Relaxed structures from a DFT study of SiH adsorbed on Si-terminated TiSi(210) (axes b < c < a)

They can include metastable forms and reference structures, such as a clean host or a free molecule. Learned potentials proposed many of the starting structures, and made any amorphous part.

A slab (HSi33Ti32), relaxed in rev-vdW-DF2 with the first 36 atoms held:
66
Lattice="10.9641 0 0 -4.5495 8.8918 0 0 0 25" pbc="T T F"
Si -0.157 1.901 6
Si 4.657 3.206 6
Si -2.432 6.347 6
Si 2.382 7.652 6
Ti 2.087 3.151 6.142
Ti 6.984 4.295 6.142
Ti -0.188 7.597 6.142
Ti 4.709 8.741 6.142
Ti 1.447 0.019 6.636
Ti 6.344 1.162 6.636
Ti -0.828 4.465 6.636
Ti 4.069 5.608 6.636
Si 3.774 1.107 6.778
Si 8.588 2.413 6.778
Si 1.499 5.553 6.778
Si 6.313 6.859 6.778
Si 8.401 0.67 8.426
Si 2.251 1.975 8.426
Si 6.126 5.116 8.426
Si -0.024 6.421 8.426
Ti -0.319 1.92 8.568
Ti 4.578 3.064 8.568
Ti -2.594 6.366 8.568
Ti 2.303 7.51 8.568
Ti 7.73 3.234 9.062
Ti 1.663 4.377 9.062
Ti 5.455 7.68 9.062
Ti -0.612 8.823 9.062
Si 6.182 1.181 9.204
Si -0.907 4.322 9.204
Si 3.907 5.627 9.204
Si -3.182 8.768 9.204
Si -0.155 0.744 10.852
Si 3.72 3.885 10.852
Si -2.43 5.19 10.852
Si 1.445 8.331 10.852
Ti 8.228 0.699 11.033
Ti 2.16 1.818 11.042
Ti 5.956 5.141 11.04
Ti -0.1 6.265 11.034
Ti 5.324 1.998 11.513
Ti -0.747 3.145 11.504
Ti 3.044 6.442 11.511
Ti -3.021 7.596 11.524
Si 7.623 3.138 11.626
Si 1.521 4.341 11.62
Si 5.345 7.574 11.621
Si -0.753 8.795 11.63
Ti -0.219 0.615 13.369
Ti 3.592 3.917 13.354
Ti -2.469 5.058 13.353
Ti 1.325 8.353 13.353
Si 1.316 2.727 13.507
Si 6.184 3.914 13.521
Si -0.934 7.156 13.496
Si 3.894 8.356 13.505
Ti 2.957 0.813 13.818
Ti 7.87 1.903 13.767
Ti 0.667 5.255 13.768
Ti 5.577 6.345 13.768
Si 5.26 1.829 14.188
Si -0.931 3.196 14.173
Si 2.96 6.275 14.19
Si -3.18 7.546 14.205
Si 1.021 0.605 15.626
H 2.527 1.094 15.707

A slab (HSi33Ti32), relaxed in rev-vdW-DF2 with the first 36 atoms held:
66
Lattice="10.9641 0 0 -4.5495 8.8918 0 0 0 25" pbc="T T F"
Si -0.157 1.901 6
Si 4.657 3.206 6
Si -2.432 6.347 6
Si 2.382 7.652 6
Ti 2.087 3.151 6.142
Ti 6.984 4.295 6.142
Ti -0.188 7.597 6.142
Ti 4.709 8.741 6.142
Ti 1.447 0.019 6.636
Ti 6.344 1.162 6.636
Ti -0.828 4.465 6.636
Ti 4.069 5.608 6.636
Si 3.774 1.107 6.778
Si 8.588 2.413 6.778
Si 1.499 5.553 6.778
Si 6.313 6.859 6.778
Si 8.401 0.67 8.426
Si 2.251 1.975 8.426
Si 6.126 5.116 8.426
Si -0.024 6.421 8.426
Ti -0.319 1.92 8.568
Ti 4.578 3.064 8.568
Ti -2.594 6.366 8.568
Ti 2.303 7.51 8.568
Ti 7.73 3.234 9.062
Ti 1.663 4.377 9.062
Ti 5.455 7.68 9.062
Ti -0.612 8.823 9.062
Si 6.182 1.181 9.204
Si -0.907 4.322 9.204
Si 3.907 5.627 9.204
Si -3.182 8.768 9.204
Si -0.155 0.744 10.852
Si 3.72 3.885 10.852
Si -2.43 5.19 10.852
Si 1.445 8.331 10.852
Ti 8.23 0.698 11.039
Ti 2.177 1.815 11.036
Ti 5.957 5.141 11.036
Ti -0.095 6.264 11.044
Ti 5.312 2.009 11.501
Ti -0.745 3.14 11.506
Ti 3.033 6.438 11.522
Ti -3.034 7.587 11.498
Si 7.623 3.136 11.626
Si 1.519 4.333 11.629
Si 5.337 7.579 11.63
Si -0.754 8.782 11.622
Ti 3.599 3.874 13.342
Ti -0.2 0.612 13.354
Ti -2.475 5.069 13.354
Ti 1.306 8.376 13.374
Si 1.312 2.697 13.511
Si 6.187 3.925 13.516
Si -0.951 7.152 13.493
Si 3.916 8.365 13.516
Ti 2.959 0.821 13.773
Ti 7.876 1.907 13.771
Ti 0.675 5.239 13.816
Ti 5.634 6.36 13.779
Si 5.247 1.855 14.179
Si -0.928 3.16 14.184
Si 3.051 6.23 14.219
Si -3.172 7.624 14.189
Si 1.226 7.107 15.609
H 0.462 5.736 15.716

A slab (HSi33Ti32), relaxed in rev-vdW-DF2 with the first 36 atoms held:
66
Lattice="10.9641 0 0 -4.5495 8.8918 0 0 0 25" pbc="T T F"
Si -0.157 1.901 6
Si 4.657 3.206 6
Si -2.432 6.347 6
Si 2.382 7.652 6
Ti 2.087 3.151 6.142
Ti 6.984 4.295 6.142
Ti -0.188 7.597 6.142
Ti 4.709 8.741 6.142
Ti 1.447 0.019 6.636
Ti 6.344 1.162 6.636
Ti -0.828 4.465 6.636
Ti 4.069 5.608 6.636
Si 3.774 1.107 6.778
Si 8.588 2.413 6.778
Si 1.499 5.553 6.778
Si 6.313 6.859 6.778
Si 8.401 0.67 8.426
Si 2.251 1.975 8.426
Si 6.126 5.116 8.426
Si -0.024 6.421 8.426
Ti -0.319 1.92 8.568
Ti 4.578 3.064 8.568
Ti -2.594 6.366 8.568
Ti 2.303 7.51 8.568
Ti 7.73 3.234 9.062
Ti 1.663 4.377 9.062
Ti 5.455 7.68 9.062
Ti -0.612 8.823 9.062
Si 6.182 1.181 9.204
Si -0.907 4.322 9.204
Si 3.907 5.627 9.204
Si -3.182 8.768 9.204
Si -0.155 0.744 10.852
Si 3.72 3.885 10.852
Si -2.43 5.19 10.852
Si 1.445 8.331 10.852
Ti 8.23 0.696 11.036
Ti 2.172 1.816 11.033
Ti 5.946 5.127 11.047
Ti -0.104 6.267 11.043
Ti 5.323 2.001 11.514
Ti -0.753 3.14 11.509
Ti 3.052 6.435 11.542
Ti -3.014 7.597 11.506
Si 7.618 3.138 11.627
Si 1.508 4.347 11.617
Si 5.351 7.579 11.625
Si -0.748 8.792 11.624
Ti 3.549 3.885 13.333
Ti -0.214 0.635 13.351
Ti -2.485 5.076 13.357
Ti 1.319 8.381 13.363
Si 1.286 2.709 13.507
Si 6.186 3.929 13.549
Si -0.953 7.173 13.518
Si 3.91 8.382 13.501
Ti 2.944 0.835 13.756
Ti 7.855 1.905 13.77
Ti 0.658 5.248 13.776
Ti 5.639 6.402 13.803
Si 5.24 1.841 14.194
Si -0.947 3.178 14.188
Si 2.929 6.294 14.222
Si -3.175 7.66 14.191
Si 4.611 5.083 15.513
H 4.104 4.319 16.7

A slab (HSi33Ti32), relaxed in rev-vdW-DF2 with the first 36 atoms held:
66
Lattice="10.9641 0 0 -4.5495 8.8918 0 0 0 25" pbc="T T F"
Si -0.157 1.901 6
Si 4.657 3.206 6
Si -2.432 6.347 6
Si 2.382 7.652 6
Ti 2.087 3.151 6.142
Ti 6.984 4.295 6.142
Ti -0.188 7.597 6.142
Ti 4.709 8.741 6.142
Ti 1.447 0.019 6.636
Ti 6.344 1.162 6.636
Ti -0.828 4.465 6.636
Ti 4.069 5.608 6.636
Si 3.774 1.107 6.778
Si 8.588 2.413 6.778
Si 1.499 5.553 6.778
Si 6.313 6.859 6.778
Si 8.401 0.67 8.426
Si 2.251 1.975 8.426
Si 6.126 5.116 8.426
Si -0.024 6.421 8.426
Ti -0.319 1.92 8.568
Ti 4.578 3.064 8.568
Ti -2.594 6.366 8.568
Ti 2.303 7.51 8.568
Ti 7.73 3.234 9.062
Ti 1.663 4.377 9.062
Ti 5.455 7.68 9.062
Ti -0.612 8.823 9.062
Si 6.182 1.181 9.204
Si -0.907 4.322 9.204
Si 3.907 5.627 9.204
Si -3.182 8.768 9.204
Si -0.155 0.744 10.852
Si 3.72 3.885 10.852
Si -2.43 5.19 10.852
Si 1.445 8.331 10.852
Ti 8.232 0.673 11.043
Ti 2.172 1.829 11.038
Ti 5.961 5.189 10.99
Ti -0.107 6.273 11.039
Ti 5.32 1.975 11.504
Ti -0.729 3.135 11.492
Ti 3.049 6.457 11.514
Ti -3.025 7.592 11.516
Si 7.666 3.097 11.607
Si 1.514 4.357 11.615
Si -0.762 8.792 11.633
Si 5.354 7.586 11.7
Si 6.049 3.892 13.146
Ti -0.211 0.658 13.365
Ti 3.531 3.944 13.353
Ti -2.547 5.073 13.36
Ti 1.311 8.398 13.362
Si 1.305 2.73 13.511
Si -0.976 7.175 13.525
Si 3.906 8.408 13.573
Ti 2.928 0.833 13.777
Ti 0.67 5.279 13.774
Ti 7.824 2 13.887
Ti 5.636 6.256 13.908
Si 5.206 1.88 14.223
Si -0.909 3.202 14.167
Si 2.944 6.328 14.192
Si -3.213 7.678 14.187
Si 6.918 4.196 15.319
H 5.614 5.05 15.639

A slab (HSi33Ti32), relaxed in rev-vdW-DF2 with the first 36 atoms held:
66
Lattice="10.9641 0 0 -4.5495 8.8918 0 0 0 25" pbc="T T F"
Si -0.157 1.901 6
Si 4.657 3.206 6
Si -2.432 6.347 6
Si 2.382 7.652 6
Ti 2.087 3.151 6.142
Ti 6.984 4.295 6.142
Ti -0.188 7.597 6.142
Ti 4.709 8.741 6.142
Ti 1.447 0.019 6.636
Ti 6.344 1.162 6.636
Ti -0.828 4.465 6.636
Ti 4.069 5.608 6.636
Si 3.774 1.107 6.778
Si 8.588 2.413 6.778
Si 1.499 5.553 6.778
Si 6.313 6.859 6.778
Si 8.401 0.67 8.426
Si 2.251 1.975 8.426
Si 6.126 5.116 8.426
Si -0.024 6.421 8.426
Ti -0.319 1.92 8.568
Ti 4.578 3.064 8.568
Ti -2.594 6.366 8.568
Ti 2.303 7.51 8.568
Ti 7.73 3.234 9.062
Ti 1.663 4.377 9.062
Ti 5.455 7.68 9.062
Ti -0.612 8.823 9.062
Si 6.182 1.181 9.204
Si -0.907 4.322 9.204
Si 3.907 5.627 9.204
Si -3.182 8.768 9.204
Si -0.155 0.744 10.852
Si 3.72 3.885 10.852
Si -2.43 5.19 10.852
Si 1.445 8.331 10.852
Ti 2.171 1.82 11.041
Ti 5.953 5.15 11.032
Ti -0.101 6.267 11.035
Ti 8.23 0.703 11.054
Ti 5.315 2.001 11.508
Ti -0.759 3.136 11.513
Ti 3.036 6.436 11.5
Ti -3.021 7.576 11.499
Si 7.609 3.144 11.624
Si 1.51 4.34 11.628
Si 5.335 7.594 11.626
Si -0.755 8.791 11.622
Ti -2.508 5.093 13.342
Ti -0.175 0.604 13.4
Ti 3.578 3.942 13.353
Ti 1.321 8.383 13.355
Si 1.319 2.73 13.52
Si 6.15 3.945 13.509
Si -0.945 7.166 13.51
Si 3.905 8.409 13.547
Ti 2.946 0.822 13.767
Ti 7.824 1.945 13.795
Ti 0.69 5.281 13.784
Ti 5.595 6.372 13.767
Si 5.209 1.862 14.185
Si -0.935 3.249 14.195
Si 2.973 6.318 14.187
Si -3.172 7.596 14.169
H -0.143 0.619 15.422
Si 9.374 1.192 15.564
